Relaxed structures: Fm-3m LaH2(111) on Pmmn Ag3Sn(100)

9 cells of LaH2(111) on 4 of Ag3Sn(100), with [1-10] along [01-2]; the film is strained by +0.5% and −0.5% in the plane and +0.2% along its normal. The learned potential PET-MAD placed the film on the substrate, for up to three pairs of terminations. DFT then relaxed up to 6 Å on each side of the interface, with the rest of the substrate held and the rest of the film rigid, and the same atoms of each slab alone.

The interface (60 Ag, 72 H, 36 La and 20 Sn atoms), relaxed in r2SCAN+rVV10:
188
Lattice="10.3303 6.0215 0 -10.3303 6.0215 0 0 0 38.4" pbc="T T F"
Sn -9.432 6.025 7.546
Sn -4.267 6.025 7.546
Sn 0.898 6.025 7.546
Sn 6.064 6.025 7.546
Ag -1.718 1.488 7.802
Ag -4.262 3.01 7.787
Ag 0.903 3.01 7.787
Ag -6.883 4.535 7.803
Ag -1.718 4.535 7.803
Ag 3.447 4.535 7.803
Ag -6.883 7.51 7.802
Ag -1.718 7.51 7.802
Ag 3.447 7.51 7.802
Ag -4.262 9.031 7.787
Ag 0.903 9.031 7.787
Ag -1.718 10.557 7.803
Ag 1.71 1.463 10.143
Ag -3.458 4.561 10.143
Ag 1.707 4.561 10.143
Ag 6.872 4.561 10.143
Ag -3.455 7.484 10.143
Ag 1.71 7.484 10.143
Ag 6.875 7.484 10.143
Ag 1.707 10.582 10.143
Sn -0.892 3.013 10.162
Sn 4.273 3.013 10.162
Ag -6.019 6.023 10.15
Ag -0.854 6.023 10.15
Ag 4.311 6.023 10.15
Ag 9.476 6.023 10.15
Sn -0.892 9.035 10.162
Sn 4.273 9.035 10.162
Ag -1.74 1.506 12.552
Ag -4.271 3.011 12.552
Ag 0.894 3.011 12.552
Ag -6.906 4.516 12.552
Ag -1.74 4.516 12.552
Ag 3.425 4.516 12.552
Sn -9.462 6.021 12.552
Sn -4.296 6.021 12.552
Sn 0.869 6.021 12.552
Sn 6.034 6.021 12.552
Ag -6.906 7.527 12.552
Ag -1.74 7.528 12.552
Ag 3.425 7.527 12.552
Ag -4.271 9.032 12.552
Ag 0.894 9.032 12.552
Ag -1.74 10.537 12.552
Sn -0.847 2.967 14.827
Ag -3.417 4.523 14.797
Ag -6.099 6.039 14.882
Ag -0.829 6.047 14.905
Ag 6.904 7.444 14.923
Ag -3.42 7.569 14.864
Sn 4.257 9.024 14.869
Sn -0.855 9.075 14.941
Ag 1.738 1.485 15.005
Sn 4.285 3.037 14.95
Ag 6.888 4.534 15.012
Ag 1.766 4.558 14.999
Ag 4.271 6.018 15.049
Ag 1.74 7.505 15.002
Ag 1.72 10.568 15.032
Ag 9.453 6.006 15.097
Ag -1.762 4.504 17.128
Sn -4.246 5.955 17.091
Ag -4.261 3.066 17.153
Ag 0.791 3.042 17.329
Ag -6.794 4.532 17.334
Ag -1.775 7.47 17.252
Ag -1.769 1.671 17.363
Ag -6.812 7.516 17.374
Ag 3.461 7.666 17.442
Ag -4.293 8.925 17.432
Ag 3.452 4.423 17.537
Sn 0.774 6.007 17.453
Sn -9.409 6.067 17.503
Sn 6.107 6.114 17.467
Ag 0.861 9.015 17.451
Ag -1.783 10.419 17.483
H 3.398 4.415 19.661
La 2.233 2.363 20.172
La -1.152 4.412 20.162
La -4.666 6.429 20.185
La 9.138 6.373 20.194
H -3.474 8.391 20.192
La -1.167 8.396 20.216
La 5.719 8.387 20.18
La 2.231 10.407 20.214
H -0.066 2.384 20.294
H -3.477 4.408 20.255
La 5.716 4.377 20.264
La 2.275 6.425 20.296
H 3.425 8.414 20.251
H -0.056 10.403 20.496
H -6.955 6.394 20.605
H -0.04 6.395 20.925
H -2.294 2.441 21.03
H -2.379 6.403 21.029
H 6.855 6.406 20.965
H 1.164 4.349 21.056
H -5.758 4.354 21.05
H -9.273 6.405 21.089
H 4.532 6.381 21.068
H 1.141 8.437 21.091
H -5.802 8.451 21.06
H -2.31 10.339 21.076
H 2.251 2.367 22.641
H -1.191 4.377 22.623
H 5.7 8.412 22.637
H 5.707 4.383 22.691
H -4.635 6.386 22.667
H 2.256 6.407 22.715
H 9.151 6.396 22.652
H -1.188 8.412 22.663
H 2.258 10.411 22.671
La -2.326 2.383 23.522
La -5.769 4.376 23.534
La 1.134 4.378 23.525
La -9.218 6.398 23.542
La -2.333 6.398 23.523
La 4.554 6.388 23.533
La -5.776 8.421 23.527
La -2.327 10.4 23.541
La 1.12 8.407 23.557
H -0.021 2.38 24.299
H -3.465 4.387 24.299
H 3.422 4.387 24.299
H -6.908 6.394 24.299
H -0.021 6.394 24.299
H 6.866 6.394 24.299
H -3.465 8.401 24.299
H 3.422 8.401 24.299
H -0.021 10.409 24.299
H -2.317 2.38 25.934
H -5.76 4.387 25.934
H 1.127 4.387 25.934
H -9.204 6.394 25.934
H -2.317 6.394 25.934
H 4.57 6.394 25.934
H -5.76 8.401 25.934
H 1.127 8.401 25.934
H -2.317 10.409 25.934
La -0.011 2.381 26.75
La -3.455 4.388 26.75
La 3.432 4.388 26.75
La -6.898 6.395 26.75
La -0.011 6.395 26.75
La 6.875 6.395 26.75
La -3.455 8.402 26.75
La 3.432 8.402 26.75
La -0.011 10.409 26.75
H 2.288 2.382 27.598
H -1.156 4.389 27.598
H 5.731 4.389 27.598
H -4.599 6.397 27.598
H 2.288 6.397 27.598
H 9.175 6.397 27.598
H -1.156 8.404 27.598
H 5.731 8.404 27.598
H 2.288 10.411 27.598
H -0.017 2.373 29.222
H -3.461 4.38 29.222
H 3.426 4.38 29.222
H -6.904 6.387 29.222
H -0.017 6.387 29.222
H 6.87 6.387 29.222
H -3.461 8.394 29.222
H 3.426 8.394 29.222
H -0.017 10.401 29.222
La 2.292 2.377 29.939
La -1.152 4.384 29.939
La 5.735 4.384 29.939
La -4.595 6.391 29.939
La 2.292 6.391 29.939
La 9.179 6.391 29.939
La -1.152 8.399 29.939
La 5.735 8.399 29.939
La 2.292 10.406 29.939
H -2.297 2.376 30.832
H -5.74 4.383 30.832
H 1.146 4.383 30.832
H -9.184 6.39 30.832
H -2.297 6.39 30.832
H 4.59 6.39 30.832
H -5.741 8.397 30.832
H 1.146 8.397 30.832
H -2.297 10.404 30.832

The strained slab of Fm-3m LaH2(111) alone (72 H and 36 La atoms), relaxed in r2SCAN+rVV10:
108
Lattice="10.3303 6.0215 0 -10.3303 6.0215 0 0 0 25.6" pbc="T T F"
H -0.055 2.386 7.086
H -3.499 4.393 7.086
H 3.388 4.393 7.086
H -6.942 6.4 7.086
H -0.055 6.4 7.086
H 6.832 6.4 7.086
H -3.499 8.407 7.086
H 3.388 8.407 7.086
H -0.055 10.414 7.086
La 2.246 2.386 8.008
La -1.197 4.393 8.008
La 5.69 4.393 8.008
La -4.641 6.4 8.008
La 2.246 6.4 8.008
La 9.133 6.4 8.008
La -1.197 8.407 8.008
La 5.69 8.407 8.008
La 2.246 10.414 8.008
H -2.338 2.386 8.704
H -5.782 4.393 8.704
H 1.105 4.393 8.704
H -9.225 6.4 8.704
H -2.338 6.4 8.704
H 4.549 6.4 8.704
H -5.782 8.407 8.704
H 1.105 8.407 8.704
H -2.338 10.414 8.704
H 2.25 2.385 10.337
H -1.193 4.393 10.337
H 5.694 4.393 10.337
H -4.637 6.4 10.337
H 2.25 6.4 10.337
H 9.137 6.4 10.337
H -1.193 8.407 10.337
H 5.694 8.407 10.337
H 2.25 10.414 10.337
La -2.332 2.385 11.16
La -5.776 4.393 11.16
La 1.111 4.393 11.16
La -9.219 6.4 11.16
La -2.332 6.4 11.16
La 4.555 6.4 11.16
La -5.776 8.407 11.16
La 1.111 8.407 11.16
La -2.332 10.414 11.16
H -0.027 2.385 11.979
H -3.471 4.392 11.979
H 3.416 4.392 11.979
H -6.914 6.399 11.979
H -0.027 6.399 11.979
H 6.86 6.399 11.979
H -3.471 8.407 11.979
H 3.416 8.407 11.979
H -0.027 10.414 11.979
H -2.323 2.385 13.614
H -5.766 4.392 13.614
H 1.121 4.392 13.614
H -9.21 6.399 13.614
H -2.323 6.399 13.614
H 4.564 6.399 13.614
H -5.766 8.407 13.614
H 1.12 8.407 13.614
H -2.323 10.414 13.614
La -0.018 2.386 14.429
La -3.461 4.393 14.429
La 3.426 4.393 14.429
La -6.905 6.401 14.429
La -0.018 6.401 14.429
La 6.869 6.401 14.429
La -3.461 8.408 14.429
La 3.426 8.408 14.429
La -0.018 10.415 14.429
H 2.282 2.388 15.278
H -1.162 4.395 15.278
H 5.725 4.395 15.278
H -4.605 6.402 15.278
H 2.282 6.402 15.278
H 9.169 6.402 15.278
H -1.162 8.409 15.278
H 5.725 8.409 15.278
H 2.282 10.416 15.278
H -0.023 2.378 16.901
H -3.467 4.385 16.901
H 3.42 4.385 16.901
H -6.91 6.392 16.901
H -0.023 6.392 16.901
H 6.864 6.392 16.901
H -3.467 8.399 16.901
H 3.42 8.399 16.901
H -0.023 10.407 16.901
La 2.285 2.382 17.619
La -1.158 4.389 17.619
La 5.729 4.389 17.619
La -4.601 6.397 17.619
La 2.286 6.397 17.619
La 9.172 6.397 17.619
La -1.158 8.404 17.619
La 5.729 8.404 17.619
La 2.286 10.411 17.619
H -2.303 2.381 18.512
H -5.747 4.388 18.512
H 1.14 4.388 18.512
H -9.19 6.395 18.512
H -2.303 6.395 18.512
H 4.584 6.395 18.512
H -5.747 8.402 18.512
H 1.14 8.402 18.512
H -2.303 10.41 18.512
